Relaxed structures from a DFT study of CH3CH(CH2)NC(CH3)O adsorbed on Co(0001)

They can include metastable forms and reference structures, such as a clean host or a free molecule. Learned potentials proposed many of the starting structures, and made any amorphous part.

A slab (C5Co64H9NO, net moment 103.8 μB), relaxed in rev-vdW-DF2 with the first 32 atoms held:
80
Lattice="9.913 0 0 -4.9565 8.5849 0 0 0 25" pbc="T T F"
Co 0 1.431 6
Co 2.478 1.431 6
Co 4.957 1.431 6
Co 7.435 1.431 6
Co -1.239 3.577 6
Co 1.239 3.577 6
Co 3.717 3.577 6
Co 6.196 3.577 6
Co -2.478 5.723 6
Co 0 5.723 6
Co 2.478 5.723 6
Co 4.957 5.723 6
Co -3.717 7.87 6
Co -1.239 7.87 6
Co 1.239 7.87 6
Co 3.717 7.87 6
Co 1.239 0.715 8.001
Co 3.717 0.715 8.001
Co 6.196 0.715 8.001
Co 8.674 0.715 8.001
Co 0 2.862 8.001
Co 2.478 2.862 8.001
Co 4.957 2.862 8.001
Co 7.435 2.862 8.001
Co -1.239 5.008 8.001
Co 1.239 5.008 8.001
Co 3.717 5.008 8.001
Co 6.196 5.008 8.001
Co -2.478 7.154 8.001
Co 0 7.154 8.001
Co 2.478 7.154 8.001
Co 4.957 7.154 8.001
Co -0.005 1.424 10.041
Co 2.479 1.441 10.027
Co 4.957 1.435 10.023
Co -1.24 3.571 10.041
Co 1.243 3.579 10.031
Co 6.206 3.56 10.034
Co -2.465 5.725 10.02
Co 0.006 5.724 10.028
Co 4.96 5.72 10.044
Co -3.713 7.874 10.02
Co -1.236 7.875 10.02
Co 1.244 7.874 10.02
Co 7.457 1.417 10.067
Co 3.72 3.599 10.06
Co 2.489 5.733 10.067
Co 3.731 7.866 10.07
Co 6.252 4.982 11.931
Co 1.252 0.718 11.965
Co 3.69 0.71 11.958
Co 6.129 0.78 11.977
Co 0.008 2.848 11.971
Co 7.449 2.841 12.019
Co 2.465 2.875 11.98
Co 4.93 2.862 11.976
Co -1.224 5.001 11.972
Co 1.218 5.003 11.971
Co -2.456 7.146 11.957
Co 5.042 7.12 12.003
Co -0.026 7.157 11.955
Co 2.39 7.199 12.005
Co 8.719 0.661 12.081
Co 3.732 5.031 12.055
C 6.516 1.834 13.709
O 4.254 6.449 13.691
H 7.279 2.677 13.841
N 2.997 8.378 13.76
H 5.618 2.249 14.207
C 3.239 7.126 14.191
C 7.034 0.655 14.556
H 6.153 0.066 14.862
H 2.555 5.364 15.151
C 2.519 6.447 15.322
H 1.472 6.761 15.408
H 8.672 1.729 15.48
C 7.78 1.166 15.794
H 3.032 6.659 16.274
H 7.126 1.836 16.372
H 8.101 0.347 16.453

A slab (C5Co64H9NO, net moment 104.1 μB), relaxed in rev-vdW-DF2 with the first 32 atoms held:
80
Lattice="9.913 0 0 -4.9565 8.5849 0 0 0 25" pbc="T T F"
Co 0 1.431 6
Co 2.478 1.431 6
Co 4.957 1.431 6
Co 7.435 1.431 6
Co -1.239 3.577 6
Co 1.239 3.577 6
Co 3.717 3.577 6
Co 6.196 3.577 6
Co -2.478 5.723 6
Co 0 5.723 6
Co 2.478 5.723 6
Co 4.957 5.723 6
Co -3.717 7.87 6
Co -1.239 7.87 6
Co 1.239 7.87 6
Co 3.717 7.87 6
Co 1.239 0.715 8.001
Co 3.717 0.715 8.001
Co 6.196 0.715 8.001
Co 8.674 0.715 8.001
Co 0 2.862 8.001
Co 2.478 2.862 8.001
Co 4.957 2.862 8.001
Co 7.435 2.862 8.001
Co -1.239 5.008 8.001
Co 1.239 5.008 8.001
Co 3.717 5.008 8.001
Co 6.196 5.008 8.001
Co -2.478 7.154 8.001
Co 0 7.154 8.001
Co 2.478 7.154 8.001
Co 4.957 7.154 8.001
Co 0.01 1.419 10.041
Co 7.435 1.421 10.036
Co -1.236 3.563 10.028
Co 1.253 3.567 10.038
Co 3.717 3.568 10.034
Co 6.196 3.566 10.038
Co -2.475 5.712 10.019
Co 0.002 5.718 10.019
Co 2.483 5.724 10.025
Co 4.968 5.727 10.04
Co -1.242 7.879 10.042
Co 1.245 7.866 10.037
Co 3.728 7.86 10.046
Co 2.488 1.439 10.084
Co 4.945 1.413 10.062
Co -3.711 7.88 10.056
Co 3.723 5.029 11.941
Co 1.252 0.739 12.038
Co 6.187 0.702 11.988
Co 8.671 0.717 11.976
Co 4.969 2.848 11.968
Co 7.442 2.839 11.98
Co -0.012 2.865 11.958
Co 2.492 2.93 12.036
Co -1.218 4.984 11.954
Co 1.23 5.036 11.951
Co 6.214 4.972 11.979
Co -2.497 7.058 11.961
Co -0.003 7.147 11.959
Co 2.482 7.161 11.977
Co 4.973 7.16 12.022
Co 3.675 0.67 12.091
C -3.554 6.854 13.714
N 2.318 0.585 13.838
H 5.247 7.096 13.834
O 2.468 2.858 13.99
H 6.44 5.862 14.203
H -0.829 7.039 14.308
C 2.328 1.73 14.558
C -2.814 7.892 14.587
C -1.492 7.352 15.134
H -3.472 8.1 15.452
H -0.954 8.11 15.721
H -1.674 6.474 15.773
C 2.117 1.773 16.05
H 1.071 1.514 16.282
H 2.308 2.795 16.395
H 2.763 1.073 16.593

A slab (C5Co64H9NO, net moment 103.9 μB), relaxed in rev-vdW-DF2 with the first 32 atoms held:
80
Lattice="9.913 0 0 -4.9565 8.5849 0 0 0 25" pbc="T T F"
Co 0 1.431 6
Co 2.478 1.431 6
Co 4.957 1.431 6
Co 7.435 1.431 6
Co -1.239 3.577 6
Co 1.239 3.577 6
Co 3.717 3.577 6
Co 6.196 3.577 6
Co -2.478 5.723 6
Co 0 5.723 6
Co 2.478 5.723 6
Co 4.957 5.723 6
Co -3.717 7.87 6
Co -1.239 7.87 6
Co 1.239 7.87 6
Co 3.717 7.87 6
Co 1.239 0.715 8.001
Co 3.717 0.715 8.001
Co 6.196 0.715 8.001
Co 8.674 0.715 8.001
Co 0 2.862 8.001
Co 2.478 2.862 8.001
Co 4.957 2.862 8.001
Co 7.435 2.862 8.001
Co -1.239 5.008 8.001
Co 1.239 5.008 8.001
Co 3.717 5.008 8.001
Co 6.196 5.008 8.001
Co -2.478 7.154 8.001
Co 0 7.154 8.001
Co 2.478 7.154 8.001
Co 4.957 7.154 8.001
Co 0.008 1.422 10.031
Co 2.489 1.422 10.035
Co 4.973 1.417 10.034
Co -1.241 3.565 10.038
Co 1.247 3.567 10.028
Co 3.725 3.573 10.028
Co 6.218 3.566 10.046
Co -2.471 5.721 10.024
Co 0.013 5.734 10.034
Co 2.486 5.726 10.04
Co 4.966 5.717 10.032
Co -3.71 7.864 10.035
Co -1.221 7.859 10.037
Co 3.715 7.857 10.041
Co 7.431 1.443 10.069
Co 1.243 7.882 10.081
Co -1.227 5.027 11.943
Co 1.241 4.957 11.946
Co 1.251 0.7 11.978
Co 3.719 0.701 11.961
Co 8.702 0.694 11.955
Co 0.022 2.845 11.963
Co 2.489 2.846 11.974
Co 4.937 2.875 11.95
Co 3.734 4.992 11.965
Co 6.193 5.027 11.963
Co 2.478 7.122 12.025
Co 4.969 7.146 11.977
Co -2.459 7.152 11.969
Co 6.197 0.757 12.062
Co 7.458 2.9 12.074
Co 0.045 7.119 12.065
H 2.284 6.81 13.829
C 1.152 6.99 13.806
N 6.388 0.811 14.004
O 7.436 2.829 14.016
H 0.771 6.082 14.307
H -1.167 8.571 14.3
C 6.963 1.814 14.649
C 0.938 8.211 14.717
C -0.512 8.378 15.171
H 1.557 8.052 15.622
H -0.873 7.461 15.66
H 4.336 0.636 15.869
C 7.143 1.833 16.146
H 7.904 1.096 16.447
H 7.487 2.829 16.445
H 6.214 1.591 16.679

A slab (C5Co64H9NO, net moment 104.2 μB), relaxed in rev-vdW-DF2 with the first 32 atoms held:
80
Lattice="9.913 0 0 -4.9565 8.5849 0 0 0 25" pbc="T T F"
Co 0 1.431 6
Co 2.478 1.431 6
Co 4.957 1.431 6
Co 7.435 1.431 6
Co -1.239 3.577 6
Co 1.239 3.577 6
Co 3.717 3.577 6
Co 6.196 3.577 6
Co -2.478 5.723 6
Co 0 5.723 6
Co 2.478 5.723 6
Co 4.957 5.723 6
Co -3.717 7.87 6
Co -1.239 7.87 6
Co 1.239 7.87 6
Co 3.717 7.87 6
Co 1.239 0.715 8.001
Co 3.717 0.715 8.001
Co 6.196 0.715 8.001
Co 8.674 0.715 8.001
Co 0 2.862 8.001
Co 2.478 2.862 8.001
Co 4.957 2.862 8.001
Co 7.435 2.862 8.001
Co -1.239 5.008 8.001
Co 1.239 5.008 8.001
Co 3.717 5.008 8.001
Co 6.196 5.008 8.001
Co -2.478 7.154 8.001
Co 0 7.154 8.001
Co 2.478 7.154 8.001
Co 4.957 7.154 8.001
Co 0.004 1.422 10.026
Co 7.434 1.421 10.031
Co -1.243 3.57 10.023
Co 1.243 3.571 10.015
Co 3.735 3.574 10.033
Co 6.19 3.553 10.034
Co -2.48 5.716 10.018
Co 0.001 5.72 10.026
Co 2.485 5.722 10.033
Co 1.247 7.865 10.029
Co 2.491 1.43 10.057
Co 4.944 1.413 10.062
Co 4.963 5.742 10.055
Co -3.708 7.883 10.086
Co -1.241 7.866 10.05
Co 3.739 7.863 10.055
Co -0.003 2.893 11.947
Co 6.204 4.945 11.935
Co 6.196 0.695 11.975
Co 8.664 0.731 11.964
Co 4.941 2.838 12.023
Co 7.441 2.839 11.971
Co 2.505 2.951 11.982
Co -1.224 4.984 11.959
Co 1.229 5.028 11.961
Co 3.714 5.031 11.982
Co -2.427 7.051 12.003
Co 0.029 7.144 11.966
Co 2.502 7.163 11.972
Co 3.696 0.644 12.066
Co 1.21 0.853 12.052
Co 4.979 7.146 12.076
O -3.511 7.401 13.615
N 2.525 0.872 13.701
C 3.619 3.122 13.724
H 4.728 2.88 13.863
C 1.478 0.082 14.056
H 3.52 4.1 14.233
C 2.837 2.07 14.534
H 1.894 2.543 14.858
H 4.56 8.381 15.013
C 0.516 0.384 15.172
H 0.246 1.446 15.22
H 4.573 1.133 15.429
C 3.637 1.611 15.758
H 0.955 0.083 16.139
H 3.077 0.89 16.37
H 3.886 2.478 16.388
